Relaxed structures from a DFT study of gaseous BH(NMe3); name: hydrido(trimethylamine)boron

They can include metastable forms and fragments. An ion may have rearranged or come apart. Learned potentials proposed many of the starting structures.

The neutral form of BH(NMe3) (1 B, 3 C, 10 H and 1 N atoms, singlet), relaxed in ωB97X-D3(BJ):
15
pbc="F F F"
B -1.259 1.291 -0.483
H -2.213 0.512 -0.581
C 1.206 0.889 0.146
N -0.09 0.197 -0.05
C 0.03 -0.793 -1.142
C -0.512 -0.445 1.214
H 1.986 0.163 0.432
H 1.079 1.651 0.923
H 1.472 1.398 -0.788
H 0.887 -1.462 -0.966
H -0.898 -1.374 -1.204
H 0.177 -0.249 -2.087
H 0.294 -1.081 1.613
H -1.412 -1.043 1.031
H -0.747 0.346 1.942

The cation of BH(NMe3) (1 B, 3 C, 10 H and 1 N atoms, charge +1, doublet), relaxed in ωB97X-D3(BJ):
15
pbc="F F F"
B -0.338 -1.521 -0.752
H -1.452 -1.743 -1.112
C -0.557 -0.291 1.269
N 0.037 -0.198 -0.118
C -0.586 0.944 -0.875
C 1.527 -0.012 -0.026
H -0.127 -1.159 1.789
H -1.648 -0.391 1.191
H -0.301 0.63 1.81
H -0.189 0.954 -1.898
H -0.324 1.882 -0.366
H -1.675 0.812 -0.894
H 1.943 0.017 -1.04
H 1.957 -0.857 0.526
H 1.733 0.932 0.495
